Relaxed surfaces of LiSbO3 (Pnna)

Miller indices refer to the conventional cell with roughly a = 5.2 Å, b = 4.9 Å, c = 8.5 Å. A slab's termination, or an adsorbate's site, needn't be the most stable one. Unless it was free, the lattice is the bulk crystal's, which may come from another functional.

A (011) slab (12 Li, 36 O and 12 Sb atoms), relaxed in r2SCAN+rVV10 with the first 24 atoms held:
60
Lattice="5.1839 0 0 0 9.7939 0 0 0 26.8637" pbc="T T F"
Li 3.888 2.635 11.289
Li 1.296 7.532 11.289
O 4.793 4.802 11.357
O 0.391 9.699 11.357
O 2.983 1.101 12.041
O 2.201 5.998 12.041
Sb 1.296 4.198 12.181
Sb 3.888 9.095 12.181
O 0.464 2.448 12.58
O 4.72 7.345 12.58
Sb 1.296 0.699 12.979
Sb 3.888 5.596 12.979
O 2.983 3.796 13.12
O 2.201 8.693 13.12
O 4.793 0.095 13.803
O 0.391 4.992 13.803
Li 3.888 2.262 13.872
Li 1.296 7.159 13.872
O 2.128 1.244 14.689
O 3.056 6.141 14.689
Li 3.888 0.227 15.506
Li 1.296 5.124 15.506
O 4.793 2.394 15.575
O 0.391 7.291 15.575
O 0.344 2.245 7.206
O 4.84 7.142 7.206
O 2.996 3.351 7.735
O 2.188 8.248 7.735
Sb 3.966 1.687 8.185
Sb 1.218 6.584 8.185
O 0.543 4.79 8.366
O 4.641 9.687 8.366
Sb 1.35 3.042 8.745
Sb 3.834 7.939 8.745
O 2.256 1.251 9.002
O 2.928 6.148 9.002
Li 3.951 4.639 9.559
Li 1.233 9.536 9.559
O 4.863 2.503 9.702
O 0.321 7.4 9.702
O 2.151 3.633 10.463
O 3.033 8.53 10.463
O 2.217 3.571 16.188
O 2.967 8.468 16.188
Sb 1.289 1.796 16.367
Sb 3.895 6.693 16.367
O 0.415 0.059 16.777
O 4.769 4.956 16.777
Sb 3.899 3.231 17.237
Sb 1.285 8.128 17.237
O 2.931 1.389 17.421
O 2.253 6.286 17.421
O 0.438 2.589 18.035
Li 1.481 4.553 17.951
O 4.746 7.486 18.035
Li 3.703 9.45 17.951
O 3.037 3.75 18.845
O 2.146 8.647 18.845
Li 2.017 2.206 19.115
Li 3.167 7.103 19.115

A (011) slab (24 Li, 72 O and 24 Sb atoms), relaxed in r2SCAN+rVV10:
120
Lattice="9.7939 0 0 0 10.3678 0 0 0 26.9325" pbc="T T F"
O 8.326 2.112 7.184
O 3.429 8.256 7.184
Li 7.674 3.713 7.784
Li 2.777 6.654 7.784
O 4.703 0.463 7.965
O 9.6 9.905 7.965
Li 2.7 1.142 8.072
O 9.65 4.864 8.125
O 4.753 5.504 8.125
Li 7.597 9.226 8.072
O 1.139 2.192 8.621
O 6.036 8.175 8.621
Sb 9.041 1.314 8.678
O 5.93 3.022 8.728
O 1.033 7.346 8.728
Sb 4.144 9.054 8.678
Sb 4.248 3.973 9.192
O 2.433 4.683 9.215
O 7.33 5.685 9.215
Sb 9.145 6.395 9.192
O 7.313 0.408 9.265
O 2.416 9.96 9.265
Sb 5.577 1.239 9.566
Sb 0.68 9.129 9.566
Sb 0.705 3.792 9.65
Sb 5.602 6.576 9.65
O 3.733 2.2 9.751
O 8.63 8.168 9.751
O 8.743 2.938 9.878
O 3.846 7.43 9.878
O 0.054 0.425 10.378
O 4.951 9.942 10.378
Li 2.22 1.229 10.535
Li 7.117 9.139 10.535
Li 7.2 3.785 10.601
Li 2.303 6.582 10.601
O 5.052 4.897 10.669
O 0.155 5.471 10.669
O 6.112 2.108 11.307
O 1.215 8.26 11.307
O 1.302 3.022 11.363
O 6.199 7.346 11.363
Li 0.147 1.356 12.025
Li 5.044 9.012 12.025
O 2.381 0.389 12.231
O 7.278 9.979 12.231
O 7.325 4.788 12.264
O 2.428 5.58 12.264
Li 5.194 3.93 12.357
Li 0.297 6.438 12.357
O 8.484 2.197 12.948
O 3.597 2.978 12.918
O 8.494 7.39 12.918
O 3.587 8.171 12.948
Sb 6.662 1.297 13.028
Sb 1.765 9.071 13.028
Sb 1.811 3.888 13.077
Sb 6.708 6.48 13.077
O 4.91 0.474 13.43
O 0.013 9.893 13.43
O 0.067 4.71 13.502
O 4.964 5.658 13.502
Sb 3.166 1.296 13.856
Sb 8.109 3.887 13.904
Sb 3.212 6.481 13.904
Sb 8.063 9.072 13.856
O 1.38 2.206 14.015
O 6.287 2.987 13.985
O 1.39 7.381 13.985
O 6.277 8.162 14.015
Li 9.578 1.254 14.576
Li 4.681 9.114 14.576
O 7.446 0.396 14.668
O 2.597 4.795 14.702
O 7.494 5.573 14.702
O 2.549 9.972 14.668
Li 4.83 3.828 14.908
Li 9.727 6.54 14.908
O 3.675 2.162 15.569
O 8.659 3.076 15.626
O 3.762 7.292 15.626
O 8.572 8.206 15.569
O 9.719 0.287 16.264
Li 7.571 1.399 16.331
Li 2.674 8.969 16.331
O 4.822 10.081 16.264
Li 2.757 3.955 16.398
Li 7.654 6.413 16.398
O 4.924 4.758 16.554
O 0.027 5.609 16.554
O 6.028 2.246 17.054
O 1.131 8.122 17.054
O 1.244 2.984 17.181
O 6.141 7.383 17.181
Sb 4.272 1.392 17.282
Sb 9.169 8.976 17.282
Sb 9.194 3.945 17.367
Sb 4.297 6.423 17.367
O 2.544 0.501 17.717
Sb 0.729 1.211 17.74
O 7.458 4.776 17.667
O 2.561 5.592 17.667
Sb 5.626 9.157 17.74
O 7.441 9.867 17.717
O 8.841 2.162 18.205
O 3.944 8.205 18.205
O 3.839 2.991 18.312
Sb 5.73 3.87 18.254
Sb 0.833 6.498 18.254
O 8.735 7.376 18.312
O 5.121 0.32 18.808
O 0.224 10.048 18.808
Li 2.277 4.042 18.861
Li 7.174 6.325 18.861
O 0.275 4.721 18.968
O 5.171 5.647 18.968
Li 7.097 1.471 19.148
Li 2.2 8.897 19.148
O 6.445 3.072 19.748
O 1.548 7.296 19.748

A (012) slab (16 Li, 48 O and 16 Sb atoms), relaxed in r2SCAN+rVV10 with the first 28 atoms held:
80
Lattice="5.1839 0 0 0 12.9106 0 0 0 26.7771" pbc="T T F"
Sb 1.296 4.098 11.183
Li 1.296 7.541 11.429
O 4.793 12.601 11.376
O 2.201 5.845 11.639
O 2.983 3.411 11.939
Li 3.888 1.716 12.149
O 0.391 9.566 12.202
Sb 3.888 5.159 12.394
O 2.128 0.487 12.589
O 4.72 6.942 12.589
Sb 3.888 8.726 12.783
O 0.391 4.319 12.976
Li 3.888 12.169 13.029
O 2.983 10.474 13.238
O 2.201 8.04 13.539
Li 1.296 6.344 13.748
O 4.793 1.284 13.802
Sb 1.296 9.787 13.994
O 3.056 5.115 14.188
O 0.464 11.571 14.188
Sb 1.296 0.444 14.383
Li 1.296 3.887 14.629
O 4.793 8.947 14.575
O 2.201 2.191 14.838
O 2.983 12.668 15.138
Li 3.888 10.972 15.348
O 0.391 5.912 15.401
Sb 3.888 1.505 15.594
O 1.855 2.736 6.729
O 1.142 5.94 7.153
O 4.976 8.499 7.404
Li 2.077 1.002 7.526
Sb 1.058 4.059 7.694
O 3.062 12.326 7.834
O 4.465 3.86 8.133
Sb 1.357 7.627 8.11
O 2.303 9.38 8.249
Li 1.526 11.259 8.232
O 3.066 7.023 8.798
O 0.452 0.298 8.974
Li 3.708 5.294 9.103
Sb 3.977 8.797 9.148
O 2.072 4.19 9.366
O 4.822 10.54 9.401
Sb 3.911 12.367 9.507
Li 3.928 2.859 9.696
O 0.41 7.789 9.804
O 2.975 1.235 9.999
O 2.254 11.678 10.415
O 4.806 4.98 10.622
Li 1.304 10.107 10.653
Sb 1.311 0.503 10.779
O 0.475 2.325 10.921
O 3.099 8.777 10.947
O 2.085 9.736 15.831
O 4.709 3.277 15.856
Sb 3.872 5.1 15.998
Li 3.88 8.406 16.124
O 0.378 0.623 16.155
O 2.93 6.835 16.362
O 2.209 4.368 16.778
O 4.773 10.724 16.973
Li 1.256 2.743 17.081
Sb 1.273 6.147 17.271
O 3.112 1.413 17.411
O 0.362 7.974 17.376
Sb 1.207 9.717 17.629
Li 1.476 0.308 17.674
O 4.732 5.305 17.803
O 2.118 11.491 17.979
Li 3.658 7.255 18.545
O 2.881 9.134 18.528
O 0.718 1.743 18.644
Sb 3.827 10.887 18.667
O 2.122 6.187 18.943
Sb 4.125 1.543 19.083
Li 3.107 4.601 19.251
O 0.207 10.014 19.373
O 4.042 12.573 19.624
O 3.329 2.867 20.048
